Relaxed structures: AgAlO2

In AgAlO2, one Al atom in 7 was replaced by Zn, Ga or Hg. All runs used one cell of 28 atoms, in which the atoms and the lattice relaxed.

Zn substituting for Al in AgAlO2 (R-3m), 1 in 7, relaxed in r2SCAN:
{"group": "R-3", "cell": {"a": 7.696, "c": 18.266}, "sites": [["Ag", "3b", 0, 0, 0.5], ["Ag", "18f", 0.0475, 0.8065, 0.167], ["Al", "18f", 0.0467, 0.8093, 0.6666], ["O", "6c", 0, 0, 0.3848], ["O", "18f", 0.0457, 0.809, 0.2809], ["O", "18f", 0.0514, 0.7949, 0.0542], ["Zn", "3a", 0, 0, 0]]}

Zn substituting for Al in AgAlO2 (R-3m), 1 in 7, relaxed in PBEsol:
{"group": "R-3", "cell": {"a": 7.696, "c": 18.172}, "sites": [["Ag", "3a", 0, 0, 0], ["Ag", "18f", 0.0475, 0.2411, 0.667], ["Al", "18f", 0.0467, 0.2376, 0.1666], ["O", "6c", 0, 0, 0.1147], ["O", "18f", 0.0455, 0.2366, 0.7805], ["O", "18f", 0.0513, 0.2562, 0.5546], ["Zn", "3b", 0, 0, 0.5]]}

Zn substituting for Al in AgAlO2 (R-3m), 1 in 7, relaxed in r2SCAN+D4:
{"group": "R-3", "cell": {"a": 7.667, "c": 18.227}, "sites": [["Ag", "3b", 0, 0, 0.5], ["Ag", "18f", 0.0475, 0.8067, 0.167], ["Al", "18f", 0.0467, 0.8092, 0.6666], ["O", "6c", 0, 0, 0.3849], ["O", "18f", 0.0456, 0.809, 0.2808], ["O", "18f", 0.0514, 0.795, 0.0543], ["Zn", "3a", 0, 0, 0]]}

Ga substituting for Al in AgAlO2 (R-3m), 1 in 7, relaxed in r2SCAN:
{"group": "R-3", "cell": {"a": 7.659, "c": 18.425}, "sites": [["Ag", "3b", 0, 0, 0.5], ["Ag", "18f", 0.0476, 0.8089, 0.1672], ["Al", "18f", 0.046, 0.8098, 0.6666], ["Ga", "3a", 0, 0, 0], ["O", "6c", 0, 0, 0.3851], ["O", "18f", 0.0467, 0.8092, 0.2816], ["O", "18f", 0.0494, 0.8033, 0.0528]]}

Ga substituting for Al in AgAlO2 (R-3m), 1 in 7, relaxed in PBEsol:
{"group": "R-3", "cell": {"a": 7.663, "c": 18.32}, "sites": [["Ag", "3b", 0, 0, 0.5], ["Ag", "18f", 0.0476, 0.8089, 0.1672], ["Al", "18f", 0.046, 0.8097, 0.6666], ["Ga", "3a", 0, 0, 0], ["O", "6c", 0, 0, 0.3856], ["O", "18f", 0.0466, 0.8091, 0.2812], ["O", "18f", 0.0494, 0.8032, 0.0532]]}

Ga substituting for Al in AgAlO2 (R-3m), 1 in 7, relaxed in r2SCAN+D4:
{"group": "R-3", "cell": {"a": 7.631, "c": 18.381}, "sites": [["Ag", "3b", 0, 0, 0.5], ["Ag", "18f", 0.0476, 0.809, 0.1672], ["Al", "18f", 0.046, 0.8098, 0.6666], ["Ga", "3a", 0, 0, 0], ["O", "6c", 0, 0, 0.3852], ["O", "18f", 0.0466, 0.8091, 0.2815], ["O", "18f", 0.0494, 0.8033, 0.0529]]}

Hg substituting for Al in AgAlO2 (R-3m), 1 in 7, spin-polarized, relaxed in r2SCAN:
{"group": "R-3", "cell": {"a": 7.817, "c": 18.437}, "sites": [["Ag", "3b", 0, 0, 0.5], ["Ag", "18f", 0.0472, 0.803, 0.1682], ["Al", "18f", 0.0411, 0.8105, 0.6667], ["Hg", "3a", 0, 0, 0], ["O", "6c", 0, 0, 0.3841], ["O", "18f", 0.0426, 0.8073, 0.2815], ["O", "18f", 0.0556, 0.7794, 0.0559]]}

Hg substituting for Al in AgAlO2 (R-3m), 1 in 7, spin-polarized, relaxed in PBEsol:
{"group": "R-3", "cell": {"a": 7.818, "c": 18.308}, "sites": [["Ag", "3a", 0, 0, 0], ["Ag", "18f", 0.0471, 0.2453, 0.6683], ["Al", "18f", 0.0415, 0.2313, 0.1666], ["Hg", "3b", 0, 0, 0.5], ["O", "6c", 0, 0, 0.1153], ["O", "18f", 0.042, 0.235, 0.7811], ["O", "18f", 0.0557, 0.2771, 0.5566]]}

Hg substituting for Al in AgAlO2 (R-3m), 1 in 7, spin-polarized, relaxed in r2SCAN+D4:
{"group": "R-3", "cell": {"a": 7.787, "c": 18.399}, "sites": [["Ag", "3b", 0, 0, 0.5], ["Ag", "18f", 0.0472, 0.8035, 0.1683], ["Al", "18f", 0.041, 0.8104, 0.6666], ["Hg", "3a", 0, 0, 0], ["O", "6c", 0, 0, 0.3842], ["O", "18f", 0.0424, 0.8072, 0.2815], ["O", "18f", 0.0557, 0.7794, 0.0561]]}
